Relaxed surfaces of Rh27V6Zn12GeCd17 (Fmm2)

Miller indices refer to the conventional cell with roughly a = 12.6 Å, b = 12.6 Å, c = 24.0 Å. A slab's termination, or an adsorbate's site, needn't be the most stable one. Unless it was free, the lattice is the bulk crystal's, which may come from another functional.

A (001) slab (17 Cd, 1 Ge, 27 Rh, 6 V and 12 Zn atoms), relaxed in r2SCAN with the first 36 atoms held:
63
Lattice="8.9506 0 0 0.1042 8.95 0 0 0 24.2644" pbc="T T F"
Cd 0 0 6.061
Cd 2.98 0.004 6.11
Cd 0.038 2.98 6.11
Cd 3.019 2.984 6.063
Cd 5.998 2.987 6.11
Cd 3.057 5.963 6.11
Cd 6.036 5.966 6.063
Cd 9.016 5.97 6.11
Cd 6.075 8.946 6.11
Rh 1.51 1.493 7.932
Rh 4.473 1.512 7.911
Rh 7.497 1.47 7.915
Rh 1.564 4.455 7.911
Rh 4.527 4.475 7.933
Rh 7.49 4.495 7.911
Rh 4.582 7.438 7.911
Rh 1.557 7.48 7.915
Rh 7.544 7.457 7.932
V 0 0 9.252
V 3.021 2.986 9.272
V 6.034 5.964 9.272
Zn 5.948 0.016 9.396
Zn 6.017 2.968 9.393
Zn 8.97 3.003 9.396
Zn 0.085 5.947 9.396
Zn 3.038 5.982 9.393
Zn 3.107 8.934 9.396
Rh 7.55 1.416 10.883
Rh 1.511 1.494 10.89
Rh 4.415 1.572 10.881
Rh 1.623 4.396 10.881
Rh 4.527 4.475 10.891
Rh 7.431 4.554 10.881
Rh 4.64 7.378 10.881
Rh 1.504 7.533 10.883
Rh 7.544 7.456 10.89
V 0 0 12.363
Zn 5.95 0.015 12.375
V 3.037 3.002 12.448
Zn 6.015 2.97 12.365
Zn 8.971 3.001 12.375
Zn 0.084 5.949 12.375
V 6.018 5.948 12.448
Zn 3.04 5.98 12.365
Zn 3.105 8.935 12.375
Rh 4.527 4.475 13.84
Rh 1.501 1.484 13.864
Rh 4.466 1.521 13.854
Rh 7.497 1.471 13.867
Rh 1.573 4.448 13.854
Rh 7.482 4.502 13.854
Rh 4.588 7.429 13.854
Rh 1.558 7.479 13.867
Rh 7.553 7.466 13.864
Ge 0 0 15.207
Cd 5.958 0.004 15.659
Cd 3.027 2.992 15.694
Cd 5.995 2.99 15.663
Cd 8.982 2.992 15.659
Cd 0.073 5.958 15.659
Cd 3.06 5.96 15.663
Cd 6.028 5.958 15.694
Cd 3.097 8.946 15.659

A (001) slab with H added as an adsorbate (17 Cd, 1 Ge, 1 H, 27 Rh, 6 V and 12 Zn atoms), relaxed in r2SCAN with the first 36 atoms held:
64
Lattice="8.9506 0 0 0.1042 8.95 0 0 0 24.2644" pbc="T T F"
Cd 0 0 6.061
Cd 2.98 0.004 6.11
Cd 0.038 2.98 6.11
Cd 3.019 2.984 6.063
Cd 5.998 2.987 6.11
Cd 3.057 5.963 6.11
Cd 6.036 5.966 6.063
Cd 9.016 5.97 6.11
Cd 6.075 8.946 6.11
Rh 1.51 1.493 7.932
Rh 4.473 1.512 7.911
Rh 7.497 1.47 7.915
Rh 1.564 4.455 7.911
Rh 4.527 4.475 7.933
Rh 7.49 4.495 7.911
Rh 4.582 7.438 7.911
Rh 1.557 7.48 7.915
Rh 7.544 7.457 7.932
V 0 0 9.252
V 3.021 2.986 9.272
V 6.034 5.964 9.272
Zn 5.948 0.016 9.396
Zn 6.017 2.968 9.393
Zn 8.97 3.003 9.396
Zn 0.085 5.947 9.396
Zn 3.038 5.982 9.393
Zn 3.107 8.934 9.396
Rh 7.55 1.416 10.883
Rh 1.511 1.494 10.89
Rh 4.415 1.572 10.881
Rh 1.623 4.396 10.881
Rh 4.527 4.475 10.891
Rh 7.431 4.554 10.881
Rh 4.64 7.378 10.881
Rh 1.504 7.533 10.883
Rh 7.544 7.456 10.89
V 0 0 12.385
Zn 5.96 0.02 12.375
Zn 6.028 2.956 12.373
Zn 8.965 2.99 12.375
Zn 0.089 5.96 12.375
Zn 3.026 5.994 12.373
Zn 3.094 8.93 12.375
V 3.023 2.988 12.454
V 6.032 5.962 12.454
Rh 4.462 1.522 13.834
Rh 1.574 4.444 13.834
Rh 4.527 4.475 13.824
Rh 7.481 4.506 13.834
Rh 4.593 7.428 13.834
Rh 1.48 1.463 13.853
Rh 7.514 1.453 13.906
Rh 1.541 7.497 13.906
Rh 7.575 7.487 13.853
Ge 0 0 15.325
Cd 3.01 0.001 15.642
Cd 5.94 -0.001 15.642
Cd 0.036 3.01 15.642
Cd 5.995 2.99 15.636
Cd 0.068 5.94 15.642
Cd 3.06 5.96 15.636
Cd 3.013 2.978 15.667
Cd 6.042 5.972 15.667
H 0 0 16.892

A (001) slab with H added as an adsorbate (17 Cd, 1 Ge, 1 H, 27 Rh, 6 V and 12 Zn atoms), relaxed in r2SCAN with the first 36 atoms held:
64
Lattice="8.9506 0 0 0.1042 8.95 0 0 0 24.2644" pbc="T T F"
Cd 0 0 6.061
Cd 2.98 0.004 6.11
Cd 0.038 2.98 6.11
Cd 3.019 2.984 6.063
Cd 5.998 2.987 6.11
Cd 3.057 5.963 6.11
Cd 6.036 5.966 6.063
Cd 9.016 5.97 6.11
Cd 6.075 8.946 6.11
Rh 1.51 1.493 7.932
Rh 4.473 1.512 7.911
Rh 7.497 1.47 7.915
Rh 1.564 4.455 7.911
Rh 4.527 4.475 7.933
Rh 7.49 4.495 7.911
Rh 4.582 7.438 7.911
Rh 1.557 7.48 7.915
Rh 7.544 7.457 7.932
V 0 0 9.252
V 3.021 2.986 9.272
V 6.034 5.964 9.272
Zn 5.948 0.016 9.396
Zn 6.017 2.968 9.393
Zn 8.97 3.003 9.396
Zn 0.085 5.947 9.396
Zn 3.038 5.982 9.393
Zn 3.107 8.934 9.396
Rh 7.55 1.416 10.883
Rh 1.511 1.494 10.89
Rh 4.415 1.572 10.881
Rh 1.623 4.396 10.881
Rh 4.527 4.475 10.891
Rh 7.431 4.554 10.881
Rh 4.64 7.378 10.881
Rh 1.504 7.533 10.883
Rh 7.544 7.456 10.89
Zn 5.936 0.019 12.369
Zn 6.01 2.971 12.361
Zn 8.983 3.004 12.374
Zn 0.092 5.948 12.368
V 6.03 5.941 12.447
Zn 3.041 5.987 12.381
V 0.111 8.943 12.367
Zn 3.106 8.911 12.397
V 3.04 3.037 12.469
Rh 4.457 1.531 13.846
Rh 7.5 1.474 13.847
Rh 7.488 4.514 13.819
Rh 7.558 7.469 13.813
Rh 1.503 1.48 13.861
Rh 1.547 4.48 13.883
Rh 4.548 4.497 13.851
Rh 4.627 7.406 13.887
Rh 1.527 7.458 13.902
Ge 9.036 8.943 15.184
Cd 5.963 0.018 15.627
Cd 6.004 3.005 15.635
Cd 8.969 3.003 15.629
Cd 3.106 8.94 15.64
Cd 3.027 3.004 15.676
Cd 3.07 5.96 15.678
Cd 6.095 5.964 15.814
Cd 8.989 5.971 15.809
H 7.558 6.12 17.144

A (001) slab with CO added as an adsorbate (1 C, 17 Cd, 1 Ge, 1 O, 27 Rh, 6 V and 12 Zn atoms), relaxed in r2SCAN with the first 36 atoms held:
65
Lattice="8.9506 0 0 0.1042 8.95 0 0 0 24.2644" pbc="T T F"
Cd 0 0 6.061
Cd 2.98 0.004 6.11
Cd 0.038 2.98 6.11
Cd 3.019 2.984 6.063
Cd 5.998 2.987 6.11
Cd 3.057 5.963 6.11
Cd 6.036 5.966 6.063
Cd 9.016 5.97 6.11
Cd 6.075 8.946 6.11
Rh 1.51 1.493 7.932
Rh 4.473 1.512 7.911
Rh 7.497 1.47 7.915
Rh 1.564 4.455 7.911
Rh 4.527 4.475 7.933
Rh 7.49 4.495 7.911
Rh 4.582 7.438 7.911
Rh 1.557 7.48 7.915
Rh 7.544 7.457 7.932
V 0 0 9.252
V 3.021 2.986 9.272
V 6.034 5.964 9.272
Zn 5.948 0.016 9.396
Zn 6.017 2.968 9.393
Zn 8.97 3.003 9.396
Zn 0.085 5.947 9.396
Zn 3.038 5.982 9.393
Zn 3.107 8.934 9.396
Rh 7.55 1.416 10.883
Rh 1.511 1.494 10.89
Rh 4.415 1.572 10.881
Rh 1.623 4.396 10.881
Rh 4.527 4.475 10.891
Rh 7.431 4.554 10.881
Rh 4.64 7.378 10.881
Rh 1.504 7.533 10.883
Rh 7.544 7.456 10.89
Zn 5.952 0.012 12.376
V 3.03 3.008 12.448
Zn 6.022 2.973 12.368
Zn 8.969 3.003 12.374
Zn 0.085 5.95 12.371
V 6.024 5.949 12.444
Zn 3.036 5.982 12.364
Zn 3.101 8.931 12.377
V 9.052 8.946 12.358
Rh 4.465 1.524 13.848
Rh 4.525 4.472 13.824
Rh 4.589 7.427 13.844
Rh 1.501 1.484 13.851
Rh 7.499 1.468 13.862
Rh 1.559 4.46 13.858
Rh 7.494 4.517 13.86
Rh 1.542 7.469 13.875
Rh 7.564 7.459 13.865
Ge 0.002 0.004 15.199
Cd 5.958 0.001 15.639
Cd 5.997 2.996 15.646
Cd 8.982 2.984 15.645
Cd 3.07 5.958 15.648
Cd 3.094 8.944 15.642
Cd 3.022 2.994 15.679
Cd 0.07 5.959 15.713
Cd 6.017 5.959 15.684
C 8.966 6.506 18.021
O 8.996 6.63 19.148

A (001) slab with CO added as an adsorbate (1 C, 17 Cd, 1 Ge, 1 O, 27 Rh, 6 V and 12 Zn atoms), relaxed in r2SCAN with the first 36 atoms held:
65
Lattice="8.9506 0 0 0.1042 8.95 0 0 0 24.2644" pbc="T T F"
Cd 5.959 0.003 6.097
Cd 3.026 2.991 6.062
Cd 5.995 2.99 6.095
Cd 8.982 2.992 6.097
Cd 0.072 5.958 6.097
Cd 3.06 5.96 6.095
Cd 6.029 5.959 6.062
Cd 3.096 8.947 6.097
Ge 0 0 6.544
Rh 1.501 1.484 7.895
Rh 4.466 1.52 7.905
Rh 7.499 1.469 7.89
Rh 1.572 4.448 7.905
Rh 4.527 4.475 7.918
Rh 7.483 4.502 7.905
Rh 4.589 7.43 7.905
Rh 1.556 7.481 7.89
Rh 7.554 7.466 7.895
V 3.039 3.004 9.304
V 6.015 5.946 9.304
V 0 0 9.385
Zn 5.95 0.015 9.386
Zn 6.017 2.968 9.389
Zn 8.97 3 9.386
Zn 0.084 5.95 9.386
Zn 3.038 5.982 9.389
Zn 3.104 8.935 9.386
Rh 7.55 1.416 10.881
Rh 1.511 1.494 10.874
Rh 4.415 1.572 10.884
Rh 1.623 4.396 10.884
Rh 4.527 4.475 10.873
Rh 7.431 4.554 10.884
Rh 4.64 7.378 10.884
Rh 1.504 7.533 10.881
Rh 7.544 7.456 10.874
Zn 5.948 0.014 12.362
Zn 6.019 2.969 12.366
Zn 8.965 3.005 12.364
Zn 0.083 5.947 12.362
Zn 3.039 5.984 12.366
Zn 3.109 8.929 12.364
V 3.028 2.993 12.477
V 6.033 5.963 12.473
V 9.049 8.944 12.496
Rh 1.511 1.493 13.823
Rh 4.466 1.514 13.835
Rh 7.503 1.467 13.834
Rh 1.566 4.448 13.835
Rh 4.538 4.485 13.819
Rh 7.534 7.446 13.82
Rh 1.555 7.486 13.834
Rh 7.48 4.506 13.856
Rh 4.593 7.427 13.856
Cd 5.972 0.007 15.631
Cd 5.996 2.976 15.631
Cd 8.984 2.984 15.633
Cd 0.076 5.971 15.631
Cd 3.046 5.961 15.631
Cd 3.089 8.949 15.633
Cd 3.025 2.989 15.675
Cd 6.035 5.966 15.731
Cd 9.049 8.944 15.677
C 6.047 5.969 18.099
O 6.06 5.969 19.234

A (001) slab with CO added as an adsorbate (1 C, 17 Cd, 1 Ge, 1 O, 27 Rh, 6 V and 12 Zn atoms), relaxed in r2SCAN with the first 36 atoms held:
65
Lattice="8.9506 0 0 0.1042 8.95 0 0 0 24.2644" pbc="T T F"
Cd 5.959 0.003 6.097
Cd 3.026 2.991 6.062
Cd 5.995 2.99 6.095
Cd 8.982 2.992 6.097
Cd 0.072 5.958 6.097
Cd 3.06 5.96 6.095
Cd 6.029 5.959 6.062
Cd 3.096 8.947 6.097
Ge 0 0 6.544
Rh 1.501 1.484 7.895
Rh 4.466 1.52 7.905
Rh 7.499 1.469 7.89
Rh 1.572 4.448 7.905
Rh 4.527 4.475 7.918
Rh 7.483 4.502 7.905
Rh 4.589 7.43 7.905
Rh 1.556 7.481 7.89
Rh 7.554 7.466 7.895
V 3.039 3.004 9.304
V 6.015 5.946 9.304
V 0 0 9.385
Zn 5.95 0.015 9.386
Zn 6.017 2.968 9.389
Zn 8.97 3 9.386
Zn 0.084 5.95 9.386
Zn 3.038 5.982 9.389
Zn 3.104 8.935 9.386
Rh 7.55 1.416 10.881
Rh 1.511 1.494 10.874
Rh 4.415 1.572 10.884
Rh 1.623 4.396 10.884
Rh 4.527 4.475 10.873
Rh 7.431 4.554 10.884
Rh 4.64 7.378 10.884
Rh 1.504 7.533 10.881
Rh 7.544 7.456 10.874
Zn 5.945 0.011 12.364
Zn 6.013 2.972 12.368
Zn 8.975 3.006 12.364
Zn 0.09 5.947 12.361
Zn 3.037 5.983 12.359
Zn 3.107 8.929 12.361
V 3.026 2.997 12.479
V 6.023 5.959 12.479
V 0.111 8.943 12.5
Rh 1.51 1.491 13.811
Rh 4.472 1.512 13.835
Rh 7.499 1.468 13.838
Rh 4.516 4.487 13.832
Rh 7.49 4.496 13.834
Rh 1.57 7.467 13.85
Rh 7.546 7.457 13.811
Rh 1.584 4.465 13.853
Rh 4.572 7.418 13.852
Cd 2.981 0.011 15.631
Cd 0.043 2.985 15.628
Cd 5.997 2.988 15.624
Cd 9.009 5.969 15.632
Cd 6.07 8.941 15.628
Cd 3.018 2.968 15.681
Cd 3.056 5.963 15.709
Cd 6.052 5.966 15.681
Cd 0.107 8.947 15.676
C 3.22 5.861 18.083
O 3.304 5.858 19.214

A (001) slab (17 Cd, 1 Ge, 27 Rh, 6 V and 12 Zn atoms), relaxed in HSE06+D4 with the first 36 atoms held:
63
Lattice="8.9506 0 0 0.1042 8.95 0 0 0 24.2644" pbc="T T F"
Cd 0 0 6.061
Cd 2.98 0.004 6.11
Cd 0.038 2.98 6.11
Cd 3.019 2.984 6.063
Cd 5.998 2.987 6.11
Cd 3.057 5.963 6.11
Cd 6.036 5.966 6.063
Cd 9.016 5.97 6.11
Cd 6.075 8.946 6.11
Rh 1.51 1.493 7.932
Rh 4.473 1.512 7.911
Rh 7.497 1.47 7.915
Rh 1.564 4.455 7.911
Rh 4.527 4.475 7.933
Rh 7.49 4.495 7.911
Rh 4.582 7.438 7.911
Rh 1.557 7.48 7.915
Rh 7.544 7.457 7.932
V 0 0 9.252
V 3.021 2.986 9.272
V 6.034 5.964 9.272
Zn 5.948 0.016 9.396
Zn 6.017 2.968 9.393
Zn 8.97 3.003 9.396
Zn 0.085 5.947 9.396
Zn 3.038 5.982 9.393
Zn 3.107 8.934 9.396
Rh 7.55 1.416 10.883
Rh 1.511 1.494 10.89
Rh 4.415 1.572 10.881
Rh 1.623 4.396 10.881
Rh 4.527 4.475 10.891
Rh 7.431 4.554 10.881
Rh 4.64 7.378 10.881
Rh 1.504 7.533 10.883
Rh 7.544 7.456 10.89
V 0 0 12.289
Zn 5.942 0.021 12.336
Zn 6.02 2.964 12.327
Zn 8.965 3.009 12.336
Zn 0.09 5.941 12.336
Zn 3.034 5.986 12.327
Zn 3.113 8.929 12.336
V 3.035 3 12.402
V 6.02 5.95 12.402
Rh 1.498 1.481 13.791
Rh 4.455 1.529 13.793
Rh 7.504 1.463 13.808
Rh 1.581 4.437 13.793
Rh 4.527 4.475 13.76
Rh 7.474 4.513 13.793
Rh 4.6 7.421 13.793
Rh 1.55 7.487 13.808
Rh 7.556 7.469 13.791
Ge 0 0 15.06
Cd 5.959 0.005 15.549
Cd 5.992 2.993 15.546
Cd 8.981 2.991 15.549
Cd 0.074 5.959 15.549
Cd 3.063 5.956 15.546
Cd 3.095 8.945 15.549
Cd 3.027 2.992 15.592
Cd 6.028 5.958 15.592

A (001) slab with H added as an adsorbate (17 Cd, 1 Ge, 1 H, 27 Rh, 6 V and 12 Zn atoms), relaxed in HSE06+D4 with the first 36 atoms held:
64
Lattice="8.9506 0 0 0.1042 8.95 0 0 0 24.2644" pbc="T T F"
Cd 0 0 6.061
Cd 2.98 0.004 6.11
Cd 0.038 2.98 6.11
Cd 3.019 2.984 6.063
Cd 5.998 2.987 6.11
Cd 3.057 5.963 6.11
Cd 6.036 5.966 6.063
Cd 9.016 5.97 6.11
Cd 6.075 8.946 6.11
Rh 1.51 1.493 7.932
Rh 4.473 1.512 7.911
Rh 7.497 1.47 7.915
Rh 1.564 4.455 7.911
Rh 4.527 4.475 7.933
Rh 7.49 4.495 7.911
Rh 4.582 7.438 7.911
Rh 1.557 7.48 7.915
Rh 7.544 7.457 7.932
V 0 0 9.252
V 3.021 2.986 9.272
V 6.034 5.964 9.272
Zn 5.948 0.016 9.396
Zn 6.017 2.968 9.393
Zn 8.97 3.003 9.396
Zn 0.085 5.947 9.396
Zn 3.038 5.982 9.393
Zn 3.107 8.934 9.396
Rh 7.55 1.416 10.883
Rh 1.511 1.494 10.89
Rh 4.415 1.572 10.881
Rh 1.623 4.396 10.881
Rh 4.527 4.475 10.891
Rh 7.431 4.554 10.881
Rh 4.64 7.378 10.881
Rh 1.504 7.533 10.883
Rh 7.544 7.456 10.89
V 0 0 12.338
Zn 5.951 0.025 12.336
Zn 6.032 2.952 12.337
Zn 8.96 3 12.336
Zn 0.095 5.95 12.336
Zn 3.022 5.998 12.337
Zn 3.104 8.925 12.336
V 3.021 2.986 12.414
V 6.033 5.964 12.414
Rh 7.525 1.442 13.838
Rh 1.48 1.463 13.779
Rh 4.453 1.529 13.781
Rh 1.581 4.435 13.781
Rh 4.527 4.475 13.755
Rh 7.474 4.515 13.781
Rh 4.602 7.421 13.781
Rh 1.53 7.508 13.838
Rh 7.575 7.487 13.779
Ge 0 0 15.239
Cd 3.001 -0.001 15.539
Cd 5.95 0.001 15.539
Cd 0.034 3.001 15.539
Cd 5.997 2.988 15.535
Cd 0.07 5.949 15.539
Cd 3.057 5.962 15.535
Cd 3.015 2.98 15.581
Cd 6.04 5.97 15.581
H 0 0 16.814

A (001) slab with CO added as an adsorbate (1 C, 17 Cd, 1 Ge, 1 O, 27 Rh, 6 V and 12 Zn atoms), relaxed in HSE06+D4 with the first 36 atoms held:
65
Lattice="8.9506 0 0 0.1042 8.95 0 0 0 24.2644" pbc="T T F"
Cd 0 0 6.061
Cd 2.98 0.004 6.11
Cd 0.038 2.98 6.11
Cd 3.019 2.984 6.063
Cd 5.998 2.987 6.11
Cd 3.057 5.963 6.11
Cd 6.036 5.966 6.063
Cd 9.016 5.97 6.11
Cd 6.075 8.946 6.11
Rh 1.51 1.493 7.932
Rh 4.473 1.512 7.911
Rh 7.497 1.47 7.915
Rh 1.564 4.455 7.911
Rh 4.527 4.475 7.933
Rh 7.49 4.495 7.911
Rh 4.582 7.438 7.911
Rh 1.557 7.48 7.915
Rh 7.544 7.457 7.932
V 0 0 9.252
V 3.021 2.986 9.272
V 6.034 5.964 9.272
Zn 5.948 0.016 9.396
Zn 6.017 2.968 9.393
Zn 8.97 3.003 9.396
Zn 0.085 5.947 9.396
Zn 3.038 5.982 9.393
Zn 3.107 8.934 9.396
Rh 7.55 1.416 10.883
Rh 1.511 1.494 10.89
Rh 4.415 1.572 10.881
Rh 1.623 4.396 10.881
Rh 4.527 4.475 10.891
Rh 7.431 4.554 10.881
Rh 4.64 7.378 10.881
Rh 1.504 7.533 10.883
Rh 7.544 7.456 10.89
Zn 5.943 0.02 12.337
Zn 6.024 2.969 12.33
Zn 8.963 3.01 12.336
Zn 0.09 5.942 12.334
Zn 3.033 5.986 12.327
Zn 3.11 8.927 12.337
V 9.053 8.947 12.29
V 3.032 3.004 12.405
V 6.024 5.95 12.402
Rh 1.497 1.481 13.787
Rh 4.455 1.53 13.793
Rh 7.505 1.462 13.805
Rh 1.571 4.446 13.797
Rh 4.525 4.475 13.755
Rh 7.483 4.525 13.801
Rh 4.599 7.421 13.79
Rh 1.539 7.482 13.81
Rh 7.563 7.464 13.792
Ge 0 0.001 15.062
Cd 5.961 0.003 15.544
Cd 5.994 2.996 15.542
Cd 8.981 2.987 15.548
Cd 3.064 5.959 15.543
Cd 3.092 8.943 15.546
Cd 3.024 2.995 15.587
Cd 0.073 5.955 15.592
Cd 6.021 5.959 15.59
C 9.02 7.011 17.923
O 0.156 7.717 18.796
